Relaxed structures from a DFT study of Ta(NH2)(HF)F3 adsorbed on N-terminated ε-TaN(10-11)

They can include metastable forms and reference structures, such as a clean host or a free molecule. Learned potentials proposed many of the starting structures, and made any amorphous part.

A slab (F4H3N49Ta49), relaxed in rev-vdW-DF2 with the first 56 atoms held:
105
Lattice="10.7408 0 0 0 10.4199 0 0 0 25" pbc="T T F"
N 3.712 1.023 6
N 9.083 3.628 6
N 3.712 6.233 6
N 9.083 8.838 6
Ta 5.541 0 6.553
Ta 0.17 2.605 6.553
Ta 5.541 5.21 6.553
Ta 0.17 7.815 6.553
Ta 2.224 0 6.961
N 7.594 0.559 6.961
Ta 7.594 2.605 6.961
N 2.224 3.164 6.961
Ta 2.224 5.21 6.961
N 7.594 5.769 6.961
Ta 7.594 7.815 6.961
N 2.224 8.374 6.961
Ta 9.648 0 7.369
Ta 4.277 2.605 7.369
Ta 9.648 5.21 7.369
Ta 4.277 7.815 7.369
N 0.735 1.023 7.922
N 6.106 3.628 7.922
N 0.735 6.233 7.922
N 6.106 8.838 7.922
N 5.292 1.023 8.447
N 10.662 3.628 8.447
N 5.292 6.233 8.447
N 10.662 8.838 8.447
Ta 7.12 0 9
Ta 1.75 2.605 9
Ta 7.12 5.21 9
Ta 1.75 7.815 9
Ta 3.803 0 9.408
N 9.174 0.559 9.408
Ta 9.174 2.605 9.408
N 3.803 3.164 9.408
Ta 3.803 5.21 9.408
N 9.174 5.769 9.408
Ta 9.174 7.815 9.408
N 3.803 8.374 9.408
Ta 0.486 0 9.816
Ta 5.857 2.605 9.816
Ta 0.486 5.21 9.816
Ta 5.857 7.815 9.816
N 2.315 1.023 10.369
N 7.685 3.628 10.369
N 2.315 6.233 10.369
N 7.685 8.838 10.369
N 6.872 1.023 10.894
N 1.501 3.628 10.894
N 6.872 6.233 10.894
N 1.501 8.838 10.894
Ta 8.7 0 11.447
Ta 3.33 2.605 11.447
Ta 8.7 5.21 11.447
Ta 3.33 7.815 11.447
Ta 0.021 2.594 11.843
N 5.382 3.175 11.82
Ta 0.022 7.802 11.85
N 0.007 0.555 11.855
Ta 5.387 5.208 11.853
N 0.02 5.76 11.861
N 5.385 8.371 11.865
Ta 5.39 10.413 11.864
Ta 7.435 2.595 12.259
Ta 2.084 5.218 12.284
Ta 7.442 7.818 12.261
Ta 2.064 10.417 12.267
N 3.896 1.015 12.816
N 9.28 3.62 12.791
N 3.898 6.24 12.813
N 9.274 8.834 12.786
N 8.398 0.984 13.35
N 3.022 3.598 13.343
N 8.425 6.217 13.329
N 3.05 8.812 13.355
Ta 10.329 0.017 13.924
Ta 4.954 2.624 13.873
Ta 10.369 5.216 13.94
Ta 4.994 7.811 13.936
Ta 6.899 5.187 14.248
Ta 6.821 0.032 14.297
N 1.601 0.556 14.293
N 7 3.177 14.293
N 1.644 5.813 14.322
Ta 1.479 7.816 14.27
N 7.002 8.443 14.31
Ta 1.539 2.565 14.36
Ta 9.092 2.647 14.6
Ta 9.087 7.851 14.593
Ta 3.672 10.418 14.647
Ta 3.745 5.147 14.697
N 5.426 6.16 15.133
N 10.706 3.592 15.157
N 10.726 8.795 15.158
N 5.352 1.102 15.282
Ta 4.053 2.319 16.502
F 2.023 2.467 16.514
F 3.369 0.365 16.715
N 3.585 4.475 16.763
H 2.685 4.549 17.252
H 4.287 4.986 17.311
F 5.651 2.675 17.575
F 3.672 2.46 19.029
H 4.618 2.599 18.99

A slab (F4H3N49Ta49), relaxed in rev-vdW-DF2 with the first 56 atoms held:
105
Lattice="10.7408 0 0 0 10.4199 0 0 0 25" pbc="T T F"
N 3.712 1.023 6
N 9.083 3.628 6
N 3.712 6.233 6
N 9.083 8.838 6
Ta 5.541 0 6.553
Ta 0.17 2.605 6.553
Ta 5.541 5.21 6.553
Ta 0.17 7.815 6.553
Ta 2.224 0 6.961
N 7.594 0.559 6.961
Ta 7.594 2.605 6.961
N 2.224 3.164 6.961
Ta 2.224 5.21 6.961
N 7.594 5.769 6.961
Ta 7.594 7.815 6.961
N 2.224 8.374 6.961
Ta 9.648 0 7.369
Ta 4.277 2.605 7.369
Ta 9.648 5.21 7.369
Ta 4.277 7.815 7.369
N 0.735 1.023 7.922
N 6.106 3.628 7.922
N 0.735 6.233 7.922
N 6.106 8.838 7.922
N 5.292 1.023 8.447
N 10.662 3.628 8.447
N 5.292 6.233 8.447
N 10.662 8.838 8.447
Ta 7.12 0 9
Ta 1.75 2.605 9
Ta 7.12 5.21 9
Ta 1.75 7.815 9
Ta 3.803 0 9.408
N 9.174 0.559 9.408
Ta 9.174 2.605 9.408
N 3.803 3.164 9.408
Ta 3.803 5.21 9.408
N 9.174 5.769 9.408
Ta 9.174 7.815 9.408
N 3.803 8.374 9.408
Ta 0.486 0 9.816
Ta 5.857 2.605 9.816
Ta 0.486 5.21 9.816
Ta 5.857 7.815 9.816
N 2.315 1.023 10.369
N 7.685 3.628 10.369
N 2.315 6.233 10.369
N 7.685 8.838 10.369
N 6.872 1.023 10.894
N 1.501 3.628 10.894
N 6.872 6.233 10.894
N 1.501 8.838 10.894
Ta 8.7 0 11.447
Ta 3.33 2.605 11.447
Ta 8.7 5.21 11.447
Ta 3.33 7.815 11.447
Ta 0.023 2.591 11.849
Ta 0.02 7.804 11.844
N 5.383 8.385 11.818
N 0.02 0.55 11.862
N 5.385 3.163 11.863
Ta 5.388 5.205 11.865
N 0.007 5.765 11.854
Ta 5.389 10.415 11.855
Ta 2.08 0.007 12.281
Ta 7.444 2.608 12.26
Ta 2.066 5.208 12.267
Ta 7.432 7.805 12.26
N 3.899 1.024 12.819
N 9.276 3.624 12.785
N 3.894 6.235 12.809
N 9.276 8.831 12.792
N 8.426 1.007 13.328
N 3.049 3.597 13.351
N 8.395 6.192 13.35
N 3.021 8.811 13.357
Ta 10.367 0.006 13.942
Ta 4.997 2.609 13.936
Ta 10.329 5.226 13.923
Ta 4.947 7.829 13.876
N 1.646 0.603 14.321
Ta 1.481 2.604 14.27
N 7.009 3.231 14.308
Ta 6.819 5.238 14.299
N 1.599 5.766 14.292
Ta 1.522 7.772 14.345
N 6.996 8.388 14.294
Ta 6.905 10.398 14.25
Ta 9.09 2.641 14.592
Ta 3.676 5.19 14.642
Ta 9.086 7.854 14.599
Ta 3.763 10.393 14.679
N 5.432 0.963 15.132
N 10.732 3.586 15.162
N 10.701 8.799 15.158
N 5.365 6.306 15.31
Ta 4.143 7.523 16.528
F 2.039 7.695 16.498
F 3.563 9.628 16.602
N 3.404 5.529 16.79
H 2.474 5.422 17.203
H 4.053 4.891 17.264
F 5.684 7.971 17.526
H 2.24 8.212 18.315
F 3.078 8.034 18.725

A slab (F4H3N49Ta49), relaxed in rev-vdW-DF2 with the first 56 atoms held:
105
Lattice="10.7408 0 0 0 10.4199 0 0 0 25" pbc="T T F"
N 3.712 1.023 6
N 9.083 3.628 6
N 3.712 6.233 6
N 9.083 8.838 6
Ta 5.541 0 6.553
Ta 0.17 2.605 6.553
Ta 5.541 5.21 6.553
Ta 0.17 7.815 6.553
Ta 2.224 0 6.961
N 7.594 0.559 6.961
Ta 7.594 2.605 6.961
N 2.224 3.164 6.961
Ta 2.224 5.21 6.961
N 7.594 5.769 6.961
Ta 7.594 7.815 6.961
N 2.224 8.374 6.961
Ta 9.648 0 7.369
Ta 4.277 2.605 7.369
Ta 9.648 5.21 7.369
Ta 4.277 7.815 7.369
N 0.735 1.023 7.922
N 6.106 3.628 7.922
N 0.735 6.233 7.922
N 6.106 8.838 7.922
N 5.292 1.023 8.447
N 10.662 3.628 8.447
N 5.292 6.233 8.447
N 10.662 8.838 8.447
Ta 7.12 0 9
Ta 1.75 2.605 9
Ta 7.12 5.21 9
Ta 1.75 7.815 9
Ta 3.803 0 9.408
N 9.174 0.559 9.408
Ta 9.174 2.605 9.408
N 3.803 3.164 9.408
Ta 3.803 5.21 9.408
N 9.174 5.769 9.408
Ta 9.174 7.815 9.408
N 3.803 8.374 9.408
Ta 0.486 0 9.816
Ta 5.857 2.605 9.816
Ta 0.486 5.21 9.816
Ta 5.857 7.815 9.816
N 2.315 1.023 10.369
N 7.685 3.628 10.369
N 2.315 6.233 10.369
N 7.685 8.838 10.369
N 6.872 1.023 10.894
N 1.501 3.628 10.894
N 6.872 6.233 10.894
N 1.501 8.838 10.894
Ta 8.7 0 11.447
Ta 3.33 2.605 11.447
Ta 8.7 5.21 11.447
Ta 3.33 7.815 11.447
N 0.013 0.571 11.818
Ta 5.393 5.196 11.85
Ta 5.39 10.409 11.843
Ta 0.018 2.6 11.855
N 5.39 3.155 11.861
N 0.015 5.768 11.863
Ta 0.017 7.81 11.865
N 5.378 8.371 11.854
Ta 7.451 2.612 12.281
Ta 2.073 5.213 12.26
Ta 7.437 7.813 12.267
Ta 2.062 10.41 12.261
N 3.906 1.015 12.792
N 9.27 3.628 12.82
N 3.906 6.229 12.785
N 9.264 8.84 12.81
N 3.057 3.612 13.328
N 8.392 0.997 13.355
N 8.419 6.201 13.351
N 3.024 8.796 13.351
Ta 10.318 0.015 13.873
Ta 4.998 2.609 13.943
Ta 10.369 5.214 13.936
Ta 4.958 7.832 13.922
Ta 1.535 2.583 14.249
N 1.625 0.573 14.294
N 7.018 3.207 14.322
Ta 6.851 5.209 14.27
N 1.639 5.839 14.308
Ta 1.444 7.845 14.3
N 6.969 8.372 14.29
Ta 6.899 10.377 14.355
Ta 3.718 0.038 14.6
Ta 3.72 5.247 14.591
Ta 9.045 7.792 14.643
Ta 9.133 2.576 14.684
N 0.063 3.568 15.131
N 5.331 0.983 15.157
N 5.361 6.191 15.161
N 10.731 8.912 15.318
Ta 9.477 10.13 16.503
F 7.438 10.316 16.486
F 8.968 1.822 16.614
N 8.752 8.137 16.784
H 7.818 8.045 17.194
H 9.395 7.499 17.268
F 0.314 0.195 17.536
F 9.012 0.205 18.924
H 9.943 0.414 18.933

A slab (F4H3N49Ta49), relaxed in rev-vdW-DF2 with the first 56 atoms held:
105
Lattice="10.7408 0 0 0 10.4199 0 0 0 25" pbc="T T F"
N 3.712 1.023 6
N 9.083 3.628 6
N 3.712 6.233 6
N 9.083 8.838 6
Ta 5.541 0 6.553
Ta 0.17 2.605 6.553
Ta 5.541 5.21 6.553
Ta 0.17 7.815 6.553
Ta 2.224 0 6.961
N 7.594 0.559 6.961
Ta 7.594 2.605 6.961
N 2.224 3.164 6.961
Ta 2.224 5.21 6.961
N 7.594 5.769 6.961
Ta 7.594 7.815 6.961
N 2.224 8.374 6.961
Ta 9.648 0 7.369
Ta 4.277 2.605 7.369
Ta 9.648 5.21 7.369
Ta 4.277 7.815 7.369
N 0.735 1.023 7.922
N 6.106 3.628 7.922
N 0.735 6.233 7.922
N 6.106 8.838 7.922
N 5.292 1.023 8.447
N 10.662 3.628 8.447
N 5.292 6.233 8.447
N 10.662 8.838 8.447
Ta 7.12 0 9
Ta 1.75 2.605 9
Ta 7.12 5.21 9
Ta 1.75 7.815 9
Ta 3.803 0 9.408
N 9.174 0.559 9.408
Ta 9.174 2.605 9.408
N 3.803 3.164 9.408
Ta 3.803 5.21 9.408
N 9.174 5.769 9.408
Ta 9.174 7.815 9.408
N 3.803 8.374 9.408
Ta 0.486 0 9.816
Ta 5.857 2.605 9.816
Ta 0.486 5.21 9.816
Ta 5.857 7.815 9.816
N 2.315 1.023 10.369
N 7.685 3.628 10.369
N 2.315 6.233 10.369
N 7.685 8.838 10.369
N 6.872 1.023 10.894
N 1.501 3.628 10.894
N 6.872 6.233 10.894
N 1.501 8.838 10.894
Ta 8.7 0 11.447
Ta 3.33 2.605 11.447
Ta 8.7 5.21 11.447
Ta 3.33 7.815 11.447
N 0.015 0.559 11.85
N 5.381 3.144 11.847
Ta 5.398 10.394 11.849
Ta 0.023 2.6 11.855
Ta 5.386 5.19 11.85
N 0.01 5.775 11.863
Ta 0.025 7.809 11.864
N 5.382 8.356 11.861
Ta 7.436 2.598 12.26
Ta 2.064 5.207 12.284
Ta 7.434 7.821 12.265
Ta 2.071 10.415 12.264
N 3.914 1.004 12.787
N 9.274 3.638 12.791
N 3.896 6.218 12.807
N 9.269 8.841 12.788
N 8.428 1.022 13.327
N 3.069 3.596 13.32
N 3.03 8.808 13.341
N 8.397 6.222 13.39
Ta 10.335 0.018 13.924
Ta 4.975 2.586 13.925
Ta 10.275 5.228 13.909
Ta 4.982 7.796 13.933
Ta 6.843 5.151 14.235
Ta 6.886 0.012 14.269
N 1.649 0.572 14.316
Ta 1.555 2.586 14.28
N 7.005 3.134 14.334
N 1.604 5.786 14.335
N 6.985 8.414 14.318
Ta 1.534 7.861 14.37
Ta 3.717 0.035 14.601
Ta 9.098 2.65 14.585
Ta 9.023 7.913 14.628
Ta 3.729 5.139 14.667
N 5.419 6.164 15.125
N 10.719 8.855 15.142
N 5.384 0.954 15.162
N 0.036 3.624 15.309
N 9.774 6.243 15.942
Ta 1.185 4.956 16.284
H 9.071 5.699 16.449
H 2.697 2.879 16.515
F 1.446 7.039 16.481
H 10.28 6.834 16.619
F 3.21 5.271 16.683
F 2.107 3.012 17.312
F 0.528 4.947 18.078

A slab (F4H3N49Ta49), relaxed in rev-vdW-DF2 with the first 56 atoms held:
105
Lattice="10.7408 0 0 0 10.4199 0 0 0 25" pbc="T T F"
N 3.712 1.023 6
N 9.083 3.628 6
N 3.712 6.233 6
N 9.083 8.838 6
Ta 5.541 0 6.553
Ta 0.17 2.605 6.553
Ta 5.541 5.21 6.553
Ta 0.17 7.815 6.553
Ta 2.224 0 6.961
N 7.594 0.559 6.961
Ta 7.594 2.605 6.961
N 2.224 3.164 6.961
Ta 2.224 5.21 6.961
N 7.594 5.769 6.961
Ta 7.594 7.815 6.961
N 2.224 8.374 6.961
Ta 9.648 0 7.369
Ta 4.277 2.605 7.369
Ta 9.648 5.21 7.369
Ta 4.277 7.815 7.369
N 0.735 1.023 7.922
N 6.106 3.628 7.922
N 0.735 6.233 7.922
N 6.106 8.838 7.922
N 5.292 1.023 8.447
N 10.662 3.628 8.447
N 5.292 6.233 8.447
N 10.662 8.838 8.447
Ta 7.12 0 9
Ta 1.75 2.605 9
Ta 7.12 5.21 9
Ta 1.75 7.815 9
Ta 3.803 0 9.408
N 9.174 0.559 9.408
Ta 9.174 2.605 9.408
N 3.803 3.164 9.408
Ta 3.803 5.21 9.408
N 9.174 5.769 9.408
Ta 9.174 7.815 9.408
N 3.803 8.374 9.408
Ta 0.486 0 9.816
Ta 5.857 2.605 9.816
Ta 0.486 5.21 9.816
Ta 5.857 7.815 9.816
N 2.315 1.023 10.369
N 7.685 3.628 10.369
N 2.315 6.233 10.369
N 7.685 8.838 10.369
N 6.872 1.023 10.894
N 1.501 3.628 10.894
N 6.872 6.233 10.894
N 1.501 8.838 10.894
Ta 8.7 0 11.447
Ta 3.33 2.605 11.447
Ta 8.7 5.21 11.447
Ta 3.33 7.815 11.447
Ta 0.021 2.592 11.849
Ta 0.02 7.799 11.848
N 5.386 8.387 11.816
Ta 5.384 0.001 11.857
N 0.02 0.551 11.864
N 5.383 3.163 11.868
Ta 5.391 5.205 11.866
N 0.007 5.758 11.854
Ta 2.086 0.012 12.28
Ta 7.436 2.606 12.265
Ta 2.066 5.202 12.262
Ta 7.44 7.806 12.257
N 3.897 1.036 12.815
N 9.268 3.621 12.791
N 3.891 6.23 12.812
N 9.284 8.834 12.793
N 8.417 1.004 13.335
N 3.038 8.813 13.342
N 3.052 3.612 13.375
N 8.396 6.191 13.354
Ta 10.361 0.015 13.94
Ta 4.986 2.601 13.94
Ta 10.324 5.222 13.923
Ta 4.959 7.842 13.859
N 1.632 0.606 14.308
Ta 1.474 2.602 14.266
N 6.995 3.225 14.314
Ta 6.824 5.234 14.298
N 1.592 5.777 14.282
Ta 1.499 7.785 14.272
N 7.008 8.387 14.284
Ta 6.891 10.395 14.262
Ta 9.085 2.637 14.596
Ta 9.094 7.853 14.599
Ta 3.643 5.259 14.65
Ta 3.75 10.341 14.701
N 5.401 0.943 15.147
N 10.727 3.585 15.156
N 0.019 8.775 15.157
N 5.366 6.338 15.291
F 3.233 5.733 16.642
Ta 4.319 7.553 16.648
N 3.278 9.539 16.643
H 2.291 9.453 16.917
F 5.835 8.502 17.247
H 3.737 10.032 17.423
F 5.252 6.059 18.332
F 3.404 7.61 18.436
H 4.527 6.44 18.847
